Relaxed structures: Cmcm FeAl6(001) on Pm-3m ZrRu(110)

4 cells of FeAl6(001) on 6 of ZrRu(110), with [1-30] along [2-21]; the film is strained by +0.4% and −5.0% in the plane and +2.5% along its normal. The learned potential PET-MAD placed the film on the substrate, for up to three pairs of terminations. DFT then relaxed up to 6 Å on each side of the interface, with the rest of the substrate held and the rest of the film rigid, and the same atoms of each slab alone.

The interface (72 Al, 12 Fe, 30 Ru and 30 Zr atoms), relaxed in r2SCAN+rVV10:
144
Lattice="3.2541 9.204 0 -9.7623 0 0 0 0 38.4" pbc="T T F"
Zr -9.756 0 7.342
Zr -6.502 0 7.342
Zr -3.248 0 7.342
Zr -6.502 4.602 7.342
Zr -3.248 4.602 7.342
Zr 0.007 4.602 7.342
Ru -8.128 2.298 7.59
Ru -4.874 2.298 7.59
Ru -1.62 2.298 7.59
Ru -4.874 6.9 7.59
Ru -1.62 6.9 7.59
Ru 1.634 6.9 7.59
Zr -6.502 2.301 9.658
Zr -3.248 2.301 9.658
Zr 0.006 2.301 9.658
Ru -4.882 4.6 9.677
Ru -1.628 4.6 9.677
Ru 1.627 4.6 9.677
Zr -6.502 6.904 9.658
Zr -3.248 6.904 9.658
Zr 0.006 6.904 9.658
Ru -4.882 9.202 9.677
Ru -1.628 9.202 9.677
Ru 1.626 9.202 9.677
Zr -6.508 0 11.996
Zr -3.254 0 11.996
Zr 0 0 11.996
Ru -8.135 2.301 11.996
Ru -4.881 2.301 11.996
Ru -1.627 2.301 11.996
Zr -6.508 4.602 11.996
Zr -3.254 4.602 11.996
Zr 0 4.602 11.996
Ru -4.881 6.903 11.996
Ru -1.627 6.903 11.996
Ru 1.627 6.903 11.996
Zr -3.252 2.287 14.23
Zr -3.263 6.886 14.243
Ru -1.623 0.016 14.325
Zr -6.524 2.3 14.282
Zr 0.006 2.307 14.305
Ru -4.896 4.586 14.273
Ru -1.599 4.614 14.286
Ru 1.629 4.609 14.34
Zr -6.518 6.898 14.325
Zr 0.012 6.912 14.289
Ru -4.901 9.196 14.308
Ru -1.646 9.183 14.278
Ru -8.145 2.29 16.531
Ru -4.909 2.253 16.459
Ru -1.619 2.365 16.543
Zr -3.249 4.506 16.495
Ru -4.831 6.825 16.494
Zr -3.303 0.076 16.582
Ru -1.641 6.918 16.565
Ru 1.581 6.97 16.578
Zr -3.281 9.081 16.601
Zr -0.011 4.692 16.697
Zr -0.029 0.049 16.778
Zr -6.452 4.544 16.781
Al -6.89 1.693 18.65
Al -3.094 6.248 18.626
Al 0.518 2.725 18.747
Al -0.286 7.315 18.687
Al -2.138 1.484 18.813
Al -4.352 2.934 18.776
Al 1.886 5.987 18.848
Al -5.285 7.49 18.815
Al -1.817 4.007 19.246
Al 2.159 8.476 19.46
Al -2.596 8.665 19.505
Al -6.632 4.007 19.74
Al -3.424 0.037 20.699
Al -8.314 0.085 20.849
Al 0.581 4.609 20.77
Al -4.154 4.709 20.804
Fe -3.115 2.457 20.939
Fe -3.936 7.084 20.924
Al -5.483 1.813 21.044
Al -0.633 1.781 20.988
Fe -8.005 2.429 20.987
Al -1.478 6.42 20.973
Fe 0.912 7.004 20.974
Al -6.312 6.395 21.062
Al -1.798 3.971 22.101
Al 2.227 8.57 22.146
Al -2.646 8.572 22.174
Al -6.75 3.929 22.288
Al -2.349 1.455 23.127
Al -4.248 3.175 23.147
Al -3.165 6.056 23.135
Al -0.21 7.777 23.127
Al -7.248 1.433 23.157
Al 0.583 3.151 23.152
Al 1.698 6.065 23.15
Al -5.088 7.77 23.16
Al -4.791 0.651 24.081
Al 0.09 0.651 24.081
Al -5.604 5.253 24.081
Al -0.723 5.253 24.081
Fe -8.387 2.144 25.385
Fe -3.506 2.144 25.385
Al -6.003 2.81 25.382
Al -1.121 2.81 25.382
Al -8.086 4.508 25.381
Al -3.205 4.508 25.381
Fe -4.32 6.746 25.385
Fe 0.561 6.746 25.385
Al -6.816 7.412 25.382
Al -1.935 7.412 25.382
Al -4.018 9.11 25.381
Al 0.863 9.11 25.381
Al -4.803 0.676 26.686
Al 0.078 0.676 26.686
Al -5.617 5.278 26.686
Al -0.736 5.278 26.686
Al -7.225 1.498 27.595
Al -2.344 1.498 27.595
Al -4.298 3.162 27.603
Al 0.583 3.162 27.603
Al -3.157 6.1 27.595
Al 1.724 6.1 27.595
Al -5.112 7.764 27.603
Al -0.23 7.764 27.603
Al -6.728 3.983 28.537
Al -1.847 3.983 28.537
Al -2.66 8.585 28.537
Al 2.221 8.585 28.537
Fe -8.049 2.465 29.672
Fe -3.168 2.465 29.672
Fe -3.981 7.067 29.672
Fe 0.9 7.067 29.672
Al -5.561 1.813 29.941
Al -0.68 1.813 29.941
Al -6.375 6.415 29.941
Al -1.493 6.415 29.941
Al -8.388 0.056 29.971
Al -3.506 0.056 29.971
Al -4.32 4.658 29.971
Al 0.561 4.658 29.971
Al -6.853 3.908 31.163
Al -1.972 3.908 31.163
Al -2.785 8.51 31.163
Al 2.096 8.51 31.163

The strained slab of Cmcm FeAl6(001) alone (72 Al and 12 Fe atoms), relaxed in r2SCAN+rVV10:
84
Lattice="3.2541 9.204 0 -9.7623 0 0 0 0 25.6" pbc="T T F"
Al -4.41 3.288 6.499
Al 0.471 3.288 6.499
Al -5.224 7.889 6.499
Al -0.343 7.889 6.499
Al -7.544 1.448 6.606
Al -2.664 1.448 6.606
Al -3.477 6.05 6.606
Al 1.405 6.05 6.606
Al -6.831 4.014 7.281
Al -1.95 4.014 7.281
Al -2.763 8.616 7.281
Al 2.118 8.616 7.281
Al -5.653 1.89 8.646
Al -0.772 1.89 8.646
Al -6.467 6.492 8.647
Al -1.585 6.492 8.647
Al -8.426 0.147 8.82
Al -3.545 0.147 8.82
Al -4.358 4.749 8.82
Al 0.523 4.749 8.82
Fe -8.147 2.534 8.887
Fe -3.266 2.534 8.887
Fe -4.08 7.136 8.887
Fe 0.801 7.136 8.887
Al -6.803 4.051 10.007
Al -1.922 4.051 10.007
Al -2.736 8.653 10.007
Al 2.146 8.653 10.008
Al -7.262 1.571 11.031
Al -2.381 1.571 11.031
Al -4.397 3.151 11.023
Al 0.484 3.151 11.023
Al -3.195 6.173 11.031
Al 1.686 6.173 11.031
Al -5.211 7.753 11.023
Al -0.33 7.753 11.023
Al -4.861 0.677 11.953
Al 0.02 0.677 11.953
Al -5.675 5.279 11.953
Al -0.794 5.279 11.953
Fe -8.458 2.17 13.257
Fe -3.577 2.17 13.257
Al -6.073 2.836 13.255
Al -1.192 2.836 13.255
Al -8.156 4.533 13.254
Al -3.275 4.533 13.254
Fe -4.39 6.772 13.257
Fe 0.491 6.772 13.257
Al -6.886 7.438 13.255
Al -2.005 7.438 13.255
Al -4.089 9.135 13.254
Al 0.792 9.135 13.254
Al -4.874 0.702 14.559
Al 0.008 0.702 14.559
Al -5.687 5.304 14.559
Al -0.806 5.304 14.559
Al -7.295 1.524 15.467
Al -2.414 1.524 15.467
Al -4.369 3.188 15.475
Al 0.513 3.188 15.475
Al -3.228 6.125 15.467
Al 1.653 6.125 15.467
Al -5.182 7.79 15.475
Al -0.301 7.79 15.475
Al -6.798 4.009 16.41
Al -1.917 4.009 16.41
Al -2.73 8.611 16.41
Al 2.151 8.611 16.41
Fe -8.119 2.491 17.545
Fe -3.238 2.491 17.545
Fe -4.052 7.093 17.545
Fe 0.829 7.093 17.545
Al -8.458 0.082 17.844
Al -3.577 0.082 17.844
Al -5.631 1.839 17.813
Al -0.75 1.839 17.813
Al -4.39 4.684 17.844
Al 0.491 4.684 17.844
Al -6.445 6.441 17.813
Al -1.564 6.441 17.813
Al -6.923 3.933 19.035
Al -2.042 3.933 19.035
Al -2.855 8.536 19.035
Al 2.026 8.536 19.035

The interface (72 Al, 12 Fe, 30 Ru and 30 Zr atoms), relaxed in r2SCAN+rVV10:
144
Lattice="3.2541 9.204 0 -9.7623 0 0 0 0 38.4" pbc="T T F"
Zr -9.756 0 7.6
Zr -6.502 0 7.6
Zr -3.248 0 7.6
Zr -6.502 4.602 7.6
Zr -3.248 4.602 7.6
Zr 0.007 4.602 7.6
Ru -8.128 2.298 7.849
Ru -4.874 2.298 7.849
Ru -1.62 2.298 7.849
Ru -4.874 6.9 7.849
Ru -1.62 6.9 7.849
Ru 1.634 6.9 7.849
Zr -6.502 2.301 9.916
Zr -3.248 2.301 9.916
Zr 0.006 2.301 9.916
Ru -4.882 4.6 9.935
Ru -1.628 4.6 9.935
Ru 1.627 4.6 9.935
Zr -6.502 6.904 9.916
Zr -3.248 6.904 9.916
Zr 0.006 6.904 9.916
Ru -4.882 9.202 9.935
Ru -1.628 9.202 9.935
Ru 1.626 9.202 9.935
Zr -6.508 0 12.255
Zr -3.254 0 12.255
Zr 0 0 12.255
Ru -8.135 2.301 12.255
Ru -4.881 2.301 12.255
Ru -1.627 2.301 12.255
Zr -6.508 4.602 12.255
Zr -3.254 4.602 12.255
Zr 0 4.602 12.255
Ru -4.881 6.903 12.255
Ru -1.627 6.903 12.255
Ru 1.627 6.903 12.255
Ru -8.128 0.005 14.531
Ru -1.636 0.021 14.542
Zr -6.474 2.317 14.491
Zr -0.012 2.307 14.48
Ru 1.613 4.643 14.498
Zr -6.512 6.922 14.49
Zr -0.031 6.894 14.534
Zr -3.256 2.286 14.59
Ru -4.883 4.608 14.585
Ru -1.657 4.583 14.614
Zr -3.276 6.9 14.613
Ru -1.643 9.18 14.615
Ru -8.061 2.39 16.488
Ru 1.648 6.936 16.626
Ru -4.954 2.32 16.802
Ru -5.023 6.979 16.753
Zr 0.019 0.098 16.884
Ru -1.592 2.262 16.908
Zr -0.039 4.545 16.902
Ru -1.669 6.862 16.949
Zr -6.521 0.098 17.04
Zr -3.294 4.532 17.046
Zr -6.584 4.729 16.951
Zr -0.004 9.133 16.953
Al 0.38 6.756 18.599
Al -8.626 2.145 18.676
Al -3.453 2.123 18.718
Al -3.885 6.707 18.819
Al -6.721 7.509 19.033
Al -5.918 3.07 19.194
Al -1.734 7.927 19.32
Al -1.205 3.196 19.364
Fe -0.433 0.813 19.816
Fe -5.25 0.914 19.822
Al 1.525 4.629 19.783
Fe -5.867 5.381 19.785
Fe -1.307 5.532 19.773
Al -7.591 0.018 19.928
Al 0.621 9.151 20.008
Al -3.491 4.529 20.116
Al -4.006 2.204 21.247
Al -8.909 2.27 21.154
Al 0.077 6.804 21.159
Al -4.835 6.886 21.191
Al -6.455 1.607 21.94
Al -5.448 4.345 21.947
Al -0.569 4.377 21.904
Al -7.229 6.199 21.902
Al -6.266 8.955 21.918
Al -1.382 8.956 21.943
Al -1.548 1.602 21.968
Al -2.366 6.243 21.962
Al -7.859 3.706 22.9
Al -2.964 3.708 22.912
Al -3.791 8.317 22.911
Al 1.1 8.286 22.899
Fe -5.708 0.527 24.215
Fe -0.827 0.527 24.215
Al -8.204 1.193 24.212
Al -3.323 1.193 24.212
Al -5.407 2.89 24.212
Al -0.526 2.89 24.212
Fe -6.522 5.129 24.215
Fe -1.641 5.129 24.215
Al -4.137 5.795 24.212
Al 0.744 5.795 24.212
Al -6.22 7.492 24.212
Al -1.339 7.492 24.212
Al -7.808 3.633 25.511
Al -2.927 3.633 25.511
Al -3.741 8.235 25.511
Al 1.141 8.235 25.511
Al -6.53 1.499 26.426
Al -1.649 1.499 26.426
Al -5.322 4.543 26.423
Al -0.441 4.543 26.423
Al -7.343 6.101 26.426
Al -2.462 6.101 26.426
Al -6.135 9.145 26.423
Al -1.254 9.145 26.423
Al -4.056 2.411 27.434
Al 0.825 2.411 27.434
Al -4.87 7.013 27.434
Al 0.012 7.013 27.434
Al -6.505 3.128 28.55
Al -1.624 3.128 28.55
Al -2.437 7.73 28.55
Al 2.444 7.73 28.55
Fe -5.391 0.909 28.578
Fe -0.51 0.909 28.578
Fe -6.205 5.511 28.578
Fe -1.324 5.511 28.578
Al -7.79 0.26 28.783
Al -2.909 0.26 28.783
Al -3.722 4.862 28.783
Al 1.159 4.862 28.783
Al -4.076 2.403 30.146
Al 0.805 2.403 30.146
Al -4.89 7.005 30.146
Al -0.008 7.005 30.146
Al -5.664 4.397 30.798
Al -0.783 4.397 30.798
Al -6.478 8.999 30.798
Al -1.597 8.999 30.798
Al -6.551 1.685 30.898
Al -1.67 1.685 30.898
Al -7.365 6.287 30.898
Al -2.484 6.287 30.898

The strained slab of Cmcm FeAl6(001) alone (72 Al and 12 Fe atoms), relaxed in r2SCAN+rVV10:
84
Lattice="3.2541 9.204 0 -9.7623 0 0 0 0 25.6" pbc="T T F"
Al -4.17 2.36 6.538
Al 0.711 2.361 6.538
Al -4.983 6.962 6.537
Al -0.103 6.962 6.537
Al -7.764 0.254 7.748
Al -2.883 0.254 7.748
Al -6.515 3.119 7.726
Al -1.634 3.119 7.725
Al -3.697 4.856 7.748
Al 1.185 4.856 7.749
Al -2.448 7.721 7.726
Al 2.434 7.721 7.726
Fe -5.381 0.917 8.041
Fe -0.5 0.917 8.04
Fe -6.195 5.519 8.04
Fe -1.314 5.519 8.041
Al -4.054 2.428 9.164
Al 0.827 2.428 9.163
Al -4.868 7.03 9.164
Al 0.013 7.03 9.163
Al -6.512 1.602 10.097
Al -1.63 1.603 10.097
Al -5.382 4.531 10.101
Al -0.501 4.531 10.101
Al -7.325 6.204 10.096
Al -2.444 6.204 10.097
Al -6.196 9.133 10.1
Al -1.315 9.133 10.1
Al -7.85 3.717 11.029
Al -2.968 3.717 11.029
Al -3.782 8.319 11.029
Al 1.099 8.319 11.029
Fe -5.734 0.579 12.349
Fe -0.853 0.579 12.349
Al -8.23 1.245 12.347
Al -3.349 1.245 12.347
Al -5.433 2.943 12.346
Al -0.552 2.943 12.346
Fe -6.548 5.181 12.349
Fe -1.666 5.181 12.349
Al -4.163 5.847 12.347
Al 0.718 5.847 12.347
Al -6.246 7.545 12.346
Al -1.365 7.545 12.346
Al -7.834 3.686 13.645
Al -2.953 3.686 13.645
Al -3.767 8.288 13.645
Al 1.115 8.288 13.645
Al -6.556 1.552 14.56
Al -1.675 1.552 14.56
Al -5.348 4.595 14.557
Al -0.467 4.595 14.557
Al -7.369 6.153 14.56
Al -2.488 6.153 14.56
Al -6.161 9.197 14.557
Al -1.28 9.197 14.557
Al -4.082 2.464 15.568
Al 0.799 2.464 15.568
Al -4.896 7.066 15.568
Al -0.014 7.066 15.568
Fe -5.417 0.961 16.712
Fe -0.536 0.961 16.712
Al -6.531 3.18 16.684
Al -1.65 3.18 16.684
Fe -6.231 5.563 16.712
Fe -1.35 5.563 16.712
Al -2.463 7.782 16.684
Al 2.418 7.782 16.684
Al -7.816 0.312 16.918
Al -2.935 0.312 16.918
Al -3.748 4.914 16.918
Al 1.133 4.914 16.918
Al -4.102 2.456 18.28
Al 0.779 2.456 18.28
Al -4.915 7.058 18.28
Al -0.034 7.058 18.28
Al -5.69 4.45 18.932
Al -0.809 4.45 18.932
Al -6.504 9.052 18.932
Al -1.622 9.052 18.932
Al -6.577 1.738 19.032
Al -1.696 1.738 19.032
Al -7.391 6.339 19.032
Al -2.509 6.339 19.032

The interface (72 Al, 12 Fe, 30 Ru and 30 Zr atoms), relaxed in r2SCAN+rVV10:
144
Lattice="3.2541 9.204 0 -9.7623 0 0 0 0 38.4" pbc="T T F"
Zr -9.756 0 7.688
Zr -6.502 0 7.688
Zr -3.248 0 7.688
Zr -6.502 4.602 7.688
Zr -3.248 4.602 7.688
Zr 0.007 4.602 7.688
Ru -8.128 2.298 7.936
Ru -4.874 2.298 7.936
Ru -1.62 2.298 7.936
Ru -4.874 6.9 7.936
Ru -1.62 6.9 7.936
Ru 1.634 6.9 7.936
Zr -6.502 2.301 10.004
Zr -3.248 2.301 10.004
Zr 0.006 2.301 10.004
Ru -4.882 4.6 10.023
Ru -1.628 4.6 10.023
Ru 1.627 4.6 10.023
Zr -6.502 6.904 10.004
Zr -3.248 6.904 10.004
Zr 0.006 6.904 10.004
Ru -4.882 9.202 10.023
Ru -1.628 9.202 10.023
Ru 1.626 9.202 10.023
Zr -6.508 0 12.342
Zr -3.254 0 12.342
Zr 0 0 12.342
Ru -8.135 2.301 12.342
Ru -4.881 2.301 12.342
Ru -1.627 2.301 12.342
Zr -6.508 4.602 12.342
Zr -3.254 4.602 12.342
Zr 0 4.602 12.342
Ru -4.881 6.903 12.342
Ru -1.627 6.903 12.342
Ru 1.627 6.903 12.342
Zr 0.012 2.223 14.636
Zr -6.52 2.288 14.632
Zr -3.259 2.275 14.564
Ru -4.883 4.622 14.623
Ru -1.635 4.579 14.614
Ru 1.625 4.595 14.636
Zr 0.002 6.865 14.577
Ru -1.634 9.178 14.622
Ru 1.634 9.166 14.639
Ru -8.121 0.023 14.72
Zr -3.26 6.921 14.655
Zr -6.488 6.965 14.654
Ru -4.839 2.284 16.736
Ru -1.675 2.213 16.795
Zr -0.049 4.477 16.872
Zr -6.531 4.662 16.902
Ru -1.623 6.825 16.862
Ru -4.817 6.971 16.894
Zr -0.008 9.031 16.858
Ru -8.127 2.384 17.037
Zr -3.202 4.502 16.978
Ru 1.65 6.894 16.951
Zr -6.449 0.063 17.122
Zr -9.752 0.015 17.264
Al -3.406 1.758 18.756
Al 0.039 6.476 18.792
Al -4.813 5.701 18.915
Al -5.788 2.735 18.968
Al -0.786 2.412 19.069
Al -2.423 6.708 19.308
Al -8.017 1.506 19.416
Al -8.242 4.091 19.366
Al -7.084 6.885 19.374
Al -4.533 8.191 19.526
Al 0.714 8.714 19.683
Al -3.332 3.963 19.882
Al -5.376 0.163 20.092
Al -0.188 0.116 20.464
Al -0.91 4.695 20.452
Al -6.01 4.691 20.684
Al -0.678 7.192 21.514
Al -4.708 2.476 21.639
Al 0.146 2.519 21.735
Fe -3.131 7.759 21.716
Fe -7.264 3.11 21.754
Al 1.429 5.453 21.825
Al -5.565 7.109 21.812
Fe 1.721 7.84 21.804
Al -7.534 0.712 21.892
Al -2.564 0.893 21.931
Fe -2.274 3.239 21.883
Al -3.453 5.442 21.993
Al -5.042 0.095 22.886
Al -0.21 0.052 23.118
Al -0.985 4.724 23.069
Al -5.946 4.577 23.196
Al -6.34 2.117 24.011
Al -8.382 3.739 23.989
Al -3.487 3.741 24.028
Al -7.169 6.786 24.04
Al -2.196 6.868 24.017
Al 0.535 8.349 23.988
Al -4.265 8.364 24.021
Al -1.416 2.232 24.059
Al -8.805 1.295 24.962
Al -3.924 1.295 24.962
Al -4.737 5.897 24.962
Al 0.144 5.897 24.962
Al -6.396 0.561 26.249
Al -1.515 0.561 26.249
Fe -7.502 2.791 26.216
Fe -2.621 2.791 26.216
Al -7.21 5.163 26.249
Al -2.329 5.163 26.249
Fe -3.434 7.393 26.216
Fe 1.447 7.393 26.216
Al -5.118 3.455 26.274
Al -0.237 3.455 26.274
Al -5.931 8.057 26.274
Al -1.05 8.057 26.274
Al -8.803 1.323 27.595
Al -3.922 1.323 27.595
Al -4.736 5.926 27.595
Al 0.145 5.926 27.595
Al -6.328 2.181 28.44
Al -1.447 2.181 28.44
Al -7.142 6.783 28.44
Al -2.261 6.783 28.44
Al -8.287 3.823 28.461
Al -3.406 3.823 28.461
Al -4.219 8.425 28.461
Al 0.662 8.425 28.461
Al -5.016 0.095 29.589
Al -0.135 0.095 29.589
Al -5.83 4.697 29.589
Al -0.948 4.697 29.589
Fe -7.198 3.067 30.464
Fe -2.317 3.067 30.464
Fe -3.131 7.669 30.464
Fe 1.75 7.669 30.464
Al -7.29 0.71 30.842
Al -2.409 0.71 30.842
Al -4.704 2.648 30.8
Al 0.177 2.648 30.8
Al -3.223 5.312 30.842
Al 1.659 5.312 30.842
Al -5.518 7.25 30.8
Al -0.637 7.25 30.8

The strained slab of Cmcm FeAl6(001) alone (72 Al and 12 Fe atoms), relaxed in r2SCAN+rVV10:
84
Lattice="3.2541 9.204 0 -9.7623 0 0 0 0 25.6" pbc="T T F"
Al -8.811 1.244 6.404
Al 0.069 5.817 6.418
Al -4.793 5.996 6.594
Al -3.782 1.47 7.124
Al -1.272 2.155 7.649
Al -3.341 3.987 7.627
Al -8.36 3.76 7.651
Al -7.254 6.528 7.688
Al -2.263 6.638 7.726
Al 0.546 8.254 7.702
Al -4.227 8.436 7.67
Al -6.455 1.945 7.767
Al 3.099 9.13 8.545
Al -5.833 4.505 8.585
Al -0.909 4.596 8.653
Al -1.813 9.087 8.693
Al -2.534 0.675 9.934
Al -4.65 2.401 9.937
Fe -2.273 3.051 9.935
Al -5.469 6.994 9.868
Al 0.254 2.397 9.954
Fe -7.116 3.045 10.002
Al -3.371 5.289 10.019
Al 1.536 5.27 9.992
Al -0.579 6.994 10.007
Fe 1.8 7.661 9.956
Al -7.438 0.671 10.051
Fe -3.08 7.651 10.06
Al -5.82 4.56 11.243
Al 3.131 9.141 11.218
Al -0.958 4.513 11.28
Al -1.772 9.135 11.321
Al -1.422 2.044 12.194
Al -6.289 2.083 12.224
Al -8.301 3.683 12.202
Al -3.423 3.676 12.195
Al -7.1 6.678 12.204
Al -2.243 6.652 12.228
Al -4.257 8.268 12.213
Al 0.666 8.3 12.199
Al -8.764 1.202 13.156
Al -3.883 1.202 13.156
Al -4.697 5.804 13.156
Al 0.185 5.804 13.156
Al -6.356 0.469 14.443
Al -1.474 0.469 14.443
Fe -7.461 2.699 14.41
Fe -2.58 2.699 14.41
Al -7.169 5.071 14.443
Al -2.288 5.071 14.443
Fe -3.394 7.301 14.41
Fe 1.487 7.301 14.41
Al -5.077 3.362 14.468
Al -0.196 3.362 14.468
Al -5.891 7.964 14.468
Al -1.01 7.964 14.468
Al -8.763 1.231 15.789
Al -3.881 1.231 15.789
Al -4.695 5.833 15.789
Al 0.186 5.833 15.789
Al -6.288 2.088 16.634
Al -1.407 2.088 16.634
Al -7.101 6.69 16.634
Al -2.22 6.69 16.634
Al -8.246 3.731 16.654
Al -3.365 3.731 16.654
Al -4.178 8.333 16.654
Al 0.703 8.333 16.654
Al -4.975 0.003 17.783
Al -0.094 0.003 17.783
Al -5.789 4.604 17.783
Al -0.908 4.604 17.783
Fe -7.158 2.974 18.658
Fe -2.276 2.974 18.658
Fe -3.09 7.576 18.658
Fe 1.791 7.576 18.658
Al -7.25 0.617 19.035
Al -2.368 0.617 19.035
Al -4.664 2.556 18.994
Al 0.218 2.556 18.994
Al -3.182 5.219 19.035
Al 1.699 5.219 19.035
Al -5.477 7.158 18.994
Al -0.596 7.158 18.994
